Relaxed point defects in Cu7Ge (Fm-3m)

Each is one defect in a periodic cell, named by the atoms that it adds and removes. Nearby atoms may have rearranged, and its site needn't be the most stable one. Unless it was free, the lattice is the bulk crystal's, which may come from another functional.

One Cu vacancy (Cu55Ge8), relaxed in LDA:
63
Lattice="7.1253 0 -7.1253 -7.1253 -7.1253 0 0 7.1253 -7.1253" pbc="T T T"
Cu 0 -1.771 -12.469
Cu -1.764 0.016 -12.467
Cu 1.764 0.016 -12.467
Cu 3.55 1.781 -12.469
Cu 5.345 3.563 -12.467
Cu 0 -3.558 -10.684
Cu -1.778 -1.777 -10.688
Cu 1.778 -1.777 -10.688
Cu 3.559 0.002 -10.69
Ge 0 0.053 -10.741
Cu -1.764 1.779 -10.704
Cu 1.764 1.779 -10.704
Cu 5.345 1.783 -10.688
Ge 3.551 3.554 -10.697
Cu 0 -5.344 -8.896
Cu -1.778 -3.563 -8.902
Cu 1.778 -3.563 -8.902
Cu 0 -1.781 -8.907
Cu -1.778 0 -8.911
Cu 1.778 0 -8.911
Cu 5.345 0.004 -8.902
Cu 0 1.781 -8.917
Cu 3.563 1.781 -8.907
Cu 1.781 3.559 -8.911
Cu 3.562 5.344 -8.907
Cu 0 -7.114 -7.114
Cu -1.764 -5.342 -7.109
Cu 1.764 -5.342 -7.109
Cu -3.559 -3.564 -7.124
Ge 0 -3.615 -7.073
Cu 3.559 -3.564 -7.124
Cu -5.345 -1.777 -7.122
Cu -1.778 -1.786 -7.125
Cu 1.778 -1.786 -7.125
Cu 5.345 -1.777 -7.122
Ge -3.575 0.009 -7.117
Cu 0 -0.004 -7.13
Ge 3.575 0.009 -7.117
Cu -1.781 1.779 -7.126
Cu 1.781 1.779 -7.126
Ge 0 3.563 -7.126
Cu -3.55 -5.344 -5.344
Cu -5.345 -3.562 -5.342
Cu -1.764 -3.579 -5.346
Cu 1.764 -3.579 -5.346
Cu -3.563 -1.781 -5.344
Cu 0 -1.792 -5.344
Cu 3.563 -1.781 -5.344
Cu -1.781 0 -5.346
Cu 1.781 0 -5.346
Cu 0 1.781 -5.344
Cu -3.559 -7.124 -3.564
Cu -5.345 -5.342 -3.562
Ge -3.551 -3.571 -3.571
Cu 0 -3.574 -3.574
Cu -1.781 -1.786 -3.566
Cu 1.781 -1.786 -3.566
Ge 0 -0.001 -3.562
Cu -5.345 -7.122 -1.777
Cu -3.563 -5.344 -1.781
Cu -1.781 -3.566 -1.786
Cu -3.562 -1.781 -1.781
Cu 0 -1.781 -1.781

One Ge vacancy (Cu56Ge7), relaxed in LDA:
63
Lattice="7.1253 0 -7.1253 -7.1253 -7.1253 0 0 7.1253 -7.1253" pbc="T T T"
Cu 1.786 1.786 -14.243
Cu 3.563 3.563 -14.224
Cu 5.339 5.339 -14.243
Cu 1.786 0.008 -12.464
Cu 0.008 1.786 -12.464
Cu 7.118 5.339 -12.464
Cu 5.339 7.118 -12.464
Cu 3.563 1.824 -12.426
Cu 1.824 3.563 -12.426
Cu 5.301 3.563 -12.426
Cu 3.563 5.301 -12.426
Cu 1.78 -1.78 -10.688
Ge 0 0 -10.688
Cu 3.563 0.027 -10.688
Cu -1.78 1.78 -10.688
Cu 1.824 1.824 -10.688
Cu 5.301 1.824 -10.688
Cu 0.027 3.563 -10.688
Cu 7.099 3.563 -10.688
Cu 1.824 5.301 -10.688
Cu 5.301 5.301 -10.688
Cu 3.563 7.099 -10.688
Cu 1.78 -3.563 -8.905
Cu -0.008 -1.786 -8.912
Cu 3.563 -1.78 -8.905
Cu -1.786 -0.008 -8.912
Cu 1.786 0.008 -8.912
Cu 5.339 0.008 -8.912
Cu -3.563 1.78 -8.905
Cu 0.008 1.786 -8.912
Cu 3.563 1.824 -8.95
Cu 7.118 1.786 -8.912
Cu -1.78 3.563 -8.905
Cu 1.824 3.563 -8.95
Cu 5.301 3.563 -8.95
Cu 0.008 5.339 -8.912
Cu 3.563 5.301 -8.95
Cu 1.786 7.118 -8.912
Cu 3.563 3.563 -7.152
Ge 0 -3.563 -7.125
Cu -1.786 -1.786 -7.133
Cu 1.786 -1.786 -7.118
Ge -3.563 0 -7.125
Cu 0 0 -7.125
Ge 3.563 0 -7.125
Cu -1.786 1.786 -7.118
Cu 1.786 1.786 -7.133
Cu 5.339 1.786 -7.133
Ge 0 3.563 -7.125
Cu 1.786 5.339 -7.133
Cu -1.78 -3.563 -5.345
Cu -3.563 -1.78 -5.345
Cu 0.008 -1.786 -5.339
Cu -1.786 0.008 -5.339
Cu 1.786 -0.008 -5.339
Cu -0.008 1.786 -5.339
Cu 3.563 1.78 -5.345
Cu 1.78 3.563 -5.345
Ge -3.563 -3.563 -3.563
Cu -1.78 -1.78 -3.563
Ge 0 0 -3.563
Cu 1.78 1.78 -3.563
Cu 0 0 0
